Relaxed structures from a DFT study of interstitial O in HfO2 (P21/c)

They can include metastable forms, forms that only their symmetry keeps from distorting, and reference structures, such as a clean host or a free molecule. Many lattices were held, and may come from another functional. Learned potentials proposed many of the starting structures, and made any amorphous part.

A supercell with the defect (32 Hf and 65 O atoms, charge +2), relaxed in r2SCAN:
97
Lattice="1.7293 0 -10.4475 9.3624 0 5.2101 -5.1136 -10.3633 0.0068" pbc="T T T"
O -1.359 -8.588 -9.593
Hf 0.392 -2.381 -9.341
Hf -2.505 -10.163 -8.904
O -0.749 -6.03 -8.673
O 4.322 -0.929 -8.623
O 1.05 -9.038 -7.968
O 1.052 -3.852 -7.945
O 1.554 -6.521 -7.742
O 1.533 -1.334 -7.722
O 3.367 -4.293 -7.06
O -1.761 -9.515 -7.005
Hf -0.011 -5.406 -6.756
Hf 5.056 -5.383 -6.752
Hf 5.089 -0.218 -6.755
Hf 2.192 -7.976 -6.327
Hf 2.184 -2.809 -6.323
Hf 7.307 -2.813 -6.306
O -1.193 -6.934 -6.038
O 3.921 -6.904 -6.03
O 3.904 -1.717 -6.025
O 0.63 -9.101 -5.349
O 5.719 -9.125 -5.329
O 0.612 -3.923 -5.331
O 5.726 -3.936 -5.331
O 1.119 -6.428 -5.131
O 6.223 -6.442 -5.113
O 1.107 -1.263 -5.123
O 6.227 -1.253 -5.141
O 2.932 -8.613 -4.422
O 2.933 -3.459 -4.435
O 8.018 -3.43 -4.398
O -2.194 -8.656 -4.322
Hf -0.454 -7.551 -4.159
Hf 4.656 -2.385 -4.166
Hf 4.639 -7.55 -4.115
Hf -0.481 -2.387 -4.149
Hf -3.377 -10.223 -3.751
Hf 1.803 -10.14 -3.755
Hf 1.752 -4.955 -3.709
Hf 6.875 -4.961 -3.692
O 8.62 -0.833 -3.46
O -1.633 -6.044 -3.44
O 3.468 -6.036 -3.408
O 3.52 -0.853 -3.378
O 0.215 -9.03 -2.744
O 5.297 -9.025 -2.719
O 0.138 -3.876 -2.719
O 5.304 -3.837 -2.717
O 0.683 -6.52 -2.515
O 5.785 -6.514 -2.498
O 0.671 -1.356 -2.512
O 5.881 -1.355 -2.535
O 2.482 -9.506 -1.809
O 7.61 -4.349 -1.794
O 2.513 -4.22 -1.825
O -2.611 -9.666 -1.634
Hf 4.504 -0.166 -1.602
Hf -0.924 -5.45 -1.535
Hf 4.223 -5.372 -1.532
Hf 9.326 -0.207 -1.546
Hf 6.435 -7.99 -1.087
Hf 1.374 -7.944 -1.079
Hf 1.158 -2.886 -1.108
Hf 6.459 -2.841 -1.094
O -2.058 -7.017 -0.866
O 2.894 -1.566 -0.881
O 3.07 -6.878 -0.796
O 8.163 -1.738 -0.83
O 2.56 -0.207 -0.446
O -0.174 -9.089 -0.128
O 4.873 -9.119 -0.11
O -0.297 -3.963 -0.107
O 4.835 -3.899 -0.111
O 0.236 -6.438 0.095
O 5.373 -6.43 0.111
O 0.216 -1.294 0.112
O 5.299 -1.269 0.066
O 2.072 -3.45 0.741
O 2.101 -8.626 0.823
O 7.151 -3.445 0.815
Hf -1.32 -7.565 1.088
Hf 3.815 -7.552 1.099
Hf 3.814 -2.426 1.154
Hf 0.905 -10.137 1.52
Hf 0.896 -4.969 1.513
Hf 6.006 -4.979 1.525
O 2.619 -6.04 1.793
O 7.742 -0.847 1.774
O 4.55 -9.028 2.525
O 4.429 -3.841 2.511
O 4.907 -6.495 2.731
O 4.94 -1.343 2.702
O 1.636 -9.498 3.414
O 6.717 -4.367 3.44
Hf 8.457 -0.224 3.689
Hf 5.48 -7.896 4.197
O 7.304 -1.75 4.383

A supercell with the defect (32 Hf and 65 O atoms, charge +2), relaxed in HSE06:
97
Lattice="1.7293 0 -10.4475 9.3624 0 5.2101 -5.1136 -10.3633 0.0068" pbc="T T T"
O -1.363 -8.579 -9.591
Hf 0.392 -2.378 -9.342
Hf -2.495 -10.16 -8.902
O -0.753 -6.037 -8.659
O 4.317 -0.942 -8.606
O 1.062 -9.038 -7.976
O 1.066 -3.852 -7.954
O 1.546 -6.517 -7.735
O 1.524 -1.331 -7.715
O 3.381 -4.274 -7.081
O -1.752 -9.504 -7.016
Hf -0.012 -5.405 -6.756
Hf 5.05 -5.381 -6.753
Hf 5.086 -0.22 -6.756
Hf 2.199 -7.975 -6.328
Hf 2.19 -2.809 -6.325
Hf 7.314 -2.813 -6.305
O -1.2 -6.92 -6.024
O 3.91 -6.883 -6.01
O 3.895 -1.703 -6.007
O 0.645 -9.099 -5.357
O 5.728 -9.124 -5.336
O 0.625 -3.919 -5.34
O 5.738 -3.934 -5.338
O 1.11 -6.428 -5.125
O 6.215 -6.445 -5.106
O 1.1 -1.263 -5.115
O 6.219 -1.254 -5.136
O 2.946 -3.477 -4.454
O 2.948 -8.632 -4.443
O 8.031 -3.444 -4.415
O -2.185 -8.669 -4.336
Hf -0.457 -7.552 -4.162
Hf 4.653 -2.385 -4.169
Hf 4.636 -7.55 -4.112
Hf -0.484 -2.386 -4.15
Hf -3.371 -10.226 -3.755
Hf 1.811 -10.14 -3.759
Hf 1.758 -4.956 -3.709
Hf 6.881 -4.958 -3.69
O -1.641 -6.06 -3.425
O 3.457 -6.054 -3.389
O 3.52 -0.86 -3.369
O 8.612 -0.85 -3.444
O 0.222 -9.038 -2.751
O 5.308 -9.026 -2.724
O 0.151 -3.879 -2.726
O 5.315 -3.839 -2.722
O 0.673 -6.524 -2.51
O 5.776 -6.512 -2.489
O 0.659 -1.357 -2.511
O 5.88 -1.354 -2.53
O 2.495 -9.487 -1.829
O 7.623 -4.333 -1.81
O 2.52 -4.212 -1.841
O -2.615 -9.699 -1.608
Hf 4.514 -0.169 -1.608
Hf -0.925 -5.453 -1.537
Hf 4.219 -5.373 -1.531
Hf 9.323 -0.206 -1.548
Hf 6.44 -7.991 -1.087
Hf 1.381 -7.943 -1.076
Hf 1.164 -2.888 -1.112
Hf 6.465 -2.843 -1.093
O -2.064 -7.007 -0.853
O 2.878 -1.529 -0.877
O 3.06 -6.862 -0.775
O 8.154 -1.721 -0.812
O 2.545 -0.204 -0.465
O -0.161 -9.092 -0.137
O 4.885 -9.12 -0.116
O -0.284 -3.962 -0.117
O 4.847 -3.898 -0.116
O 0.226 -6.44 0.101
O 5.364 -6.433 0.121
O 0.21 -1.296 0.116
O 5.286 -1.272 0.068
O 2.084 -3.46 0.721
O 2.115 -8.643 0.804
O 7.164 -3.463 0.798
Hf -1.327 -7.563 1.09
Hf 3.814 -7.551 1.101
Hf 3.812 -2.425 1.158
Hf 0.911 -10.135 1.52
Hf 0.902 -4.967 1.51
Hf 6.011 -4.98 1.526
O 2.61 -6.055 1.81
O 7.731 -0.864 1.79
O 4.573 -9.027 2.52
O 4.439 -3.84 2.503
O 4.896 -6.491 2.741
O 4.933 -1.342 2.707
O 1.651 -9.478 3.393
O 6.729 -4.353 3.424
Hf 8.455 -0.225 3.688
Hf 5.478 -7.889 4.207
O 7.295 -1.731 4.4

A supercell with the defect (32 Hf and 65 O atoms, charge +2), relaxed in PBEsol:
97
Lattice="1.7293 0 -10.4475 9.3624 0 5.2101 -5.1136 -10.3633 0.0068" pbc="T T T"
O -1.353 -8.593 -9.599
Hf 0.395 -2.376 -9.341
Hf -2.508 -10.158 -8.907
O -0.753 -6.033 -8.669
O 4.321 -0.927 -8.627
O 1.051 -9.036 -7.965
O 1.053 -3.852 -7.944
O 1.554 -6.521 -7.744
O 1.533 -1.335 -7.724
O 3.37 -4.293 -7.061
O -1.758 -9.514 -7.01
Hf -0.01 -5.41 -6.755
Hf 5.058 -5.389 -6.751
Hf 5.092 -0.22 -6.755
Hf 2.189 -7.981 -6.327
Hf 2.183 -2.813 -6.323
Hf 7.305 -2.818 -6.305
O -1.196 -6.931 -6.036
O 3.918 -6.905 -6.028
O 3.903 -1.716 -6.026
O 0.63 -9.102 -5.347
O 5.718 -9.126 -5.327
O 0.613 -3.923 -5.331
O 5.727 -3.937 -5.329
O 1.118 -6.427 -5.132
O 6.222 -6.443 -5.114
O 1.106 -1.262 -5.125
O 6.225 -1.252 -5.141
O 2.934 -8.613 -4.423
O 2.935 -3.458 -4.436
O 8.021 -3.432 -4.4
O -2.19 -8.66 -4.33
Hf -0.452 -7.545 -4.159
Hf 4.658 -2.379 -4.163
Hf 4.64 -7.545 -4.115
Hf -0.479 -2.382 -4.149
Hf 1.8 -10.137 -3.753
Hf -3.38 -10.217 -3.748
Hf 6.872 -4.957 -3.692
Hf 1.75 -4.95 -3.709
O 8.618 -0.834 -3.458
O -1.639 -6.048 -3.437
O 3.464 -6.036 -3.406
O 3.515 -0.854 -3.373
O 0.216 -9.027 -2.742
O 5.298 -9.024 -2.717
O 0.136 -3.877 -2.721
O 5.303 -3.837 -2.715
O 0.681 -6.521 -2.518
O 5.784 -6.515 -2.499
O 0.669 -1.358 -2.515
O 5.878 -1.356 -2.537
O 2.483 -9.507 -1.81
O 7.612 -4.347 -1.797
O 2.513 -4.221 -1.825
O -2.611 -9.655 -1.644
Hf 4.499 -0.163 -1.601
Hf -0.922 -5.454 -1.535
Hf 4.225 -5.377 -1.532
Hf 9.329 -0.212 -1.545
Hf 6.433 -7.996 -1.088
Hf 1.373 -7.949 -1.08
Hf 1.153 -2.89 -1.11
Hf 6.456 -2.843 -1.095
O -2.062 -7.011 -0.86
O 2.887 -1.567 -0.875
O 3.067 -6.878 -0.794
O 8.16 -1.736 -0.828
O 2.573 -0.218 -0.436
O -0.173 -9.086 -0.124
O 4.873 -9.119 -0.109
O -0.299 -3.965 -0.105
O 4.836 -3.9 -0.109
O 0.236 -6.436 0.093
O 5.372 -6.429 0.108
O 0.218 -1.293 0.108
O 5.297 -1.268 0.067
O 2.073 -3.448 0.739
O 2.103 -8.626 0.821
O 7.155 -3.446 0.812
Hf -1.316 -7.559 1.089
Hf 3.817 -7.547 1.099
Hf 3.819 -2.424 1.154
Hf 0.903 -10.132 1.518
Hf 0.895 -4.963 1.512
Hf 6.004 -4.974 1.524
O 2.618 -6.039 1.795
O 7.738 -0.848 1.776
O 4.547 -9.027 2.526
O 4.43 -3.841 2.513
O 4.908 -6.496 2.729
O 4.938 -1.344 2.702
O 1.638 -9.498 3.412
O 6.721 -4.364 3.436
Hf 8.458 -0.229 3.689
Hf 5.479 -7.902 4.196
O 7.302 -1.75 4.387

A supercell with the defect (32 Hf and 65 O atoms, charge +2), relaxed in RPBE:
97
Lattice="1.7293 0 -10.4475 9.3624 0 5.2101 -5.1136 -10.3633 0.0068" pbc="T T T"
O -1.37 -8.577 -9.57
Hf 0.391 -2.382 -9.339
Hf -2.518 -10.164 -8.896
O -0.731 -6.002 -8.708
O 4.326 -0.914 -8.636
O 1.032 -9.038 -7.961
O 1.036 -3.849 -7.935
O 1.567 -6.529 -7.753
O 1.542 -1.34 -7.726
O -1.783 -9.544 -6.972
O 3.342 -4.334 -7.022
Hf -0.008 -5.407 -6.758
Hf 5.06 -5.387 -6.752
Hf 5.092 -0.217 -6.753
Hf 2.187 -7.978 -6.328
Hf 2.18 -2.81 -6.319
Hf 7.302 -2.813 -6.306
O -1.173 -6.963 -6.071
O 3.945 -6.946 -6.068
O 3.924 -1.75 -6.055
O 0.614 -9.103 -5.341
O 5.704 -9.128 -5.318
O 0.595 -3.928 -5.321
O 5.711 -3.942 -5.322
O 6.241 -1.247 -5.151
O 1.134 -6.422 -5.141
O 6.235 -6.436 -5.121
O 1.119 -1.259 -5.132
O 2.905 -8.572 -4.384
O 2.909 -3.422 -4.401
O 7.99 -3.391 -4.361
O -2.212 -8.625 -4.298
Hf -0.451 -7.546 -4.162
Hf 4.66 -2.385 -4.166
Hf 4.642 -7.548 -4.117
Hf -0.477 -2.386 -4.147
Hf -3.377 -10.217 -3.75
Hf 1.801 -10.138 -3.756
Hf 1.747 -4.953 -3.707
Hf 6.87 -4.962 -3.691
O -1.615 -6.01 -3.471
O 8.647 -0.792 -3.497
O 3.49 -5.999 -3.444
O 3.536 -0.827 -3.406
O 0.21 -9.013 -2.74
O 5.279 -9.019 -2.706
O 0.117 -3.873 -2.709
O 5.289 -3.831 -2.707
O 0.698 -6.517 -2.523
O 5.799 -6.517 -2.508
O 0.688 -1.359 -2.518
O 5.895 -1.361 -2.548
O 2.451 -9.549 -1.768
O 7.587 -4.386 -1.759
O 2.499 -4.24 -1.795
O -2.599 -9.649 -1.651
Hf 4.512 -0.162 -1.607
Hf -0.926 -5.451 -1.534
Hf 4.227 -5.372 -1.534
Hf 9.326 -0.208 -1.543
Hf 6.43 -7.988 -1.086
Hf 1.371 -7.942 -1.08
Hf 1.147 -2.886 -1.102
Hf 6.456 -2.84 -1.092
O -2.039 -7.051 -0.897
O 8.187 -1.776 -0.864
O 2.912 -1.591 -0.903
O 3.094 -6.914 -0.832
O 2.57 -0.223 -0.447
O -0.184 -9.091 -0.118
O 4.856 -9.121 -0.1
O -0.317 -3.97 -0.094
O 4.818 -3.901 -0.103
O 0.249 -6.435 0.085
O 5.386 -6.423 0.101
O 0.221 -1.289 0.109
O 5.317 -1.268 0.06
O 2.051 -3.425 0.771
O 2.076 -8.588 0.861
O 7.126 -3.406 0.852
Hf -1.316 -7.569 1.085
Hf 3.818 -7.554 1.1
Hf 3.815 -2.424 1.153
Hf 0.902 -10.139 1.518
Hf 0.893 -4.971 1.515
Hf 6 -4.976 1.525
O 7.769 -0.808 1.738
O 2.643 -6.005 1.758
O 4.53 -9.031 2.537
O 4.412 -3.839 2.522
O 4.922 -6.504 2.72
O 4.953 -1.347 2.692
O 1.607 -9.54 3.452
O 6.69 -4.404 3.476
Hf 8.458 -0.224 3.689
Hf 5.481 -7.902 4.192
O 7.329 -1.793 4.344
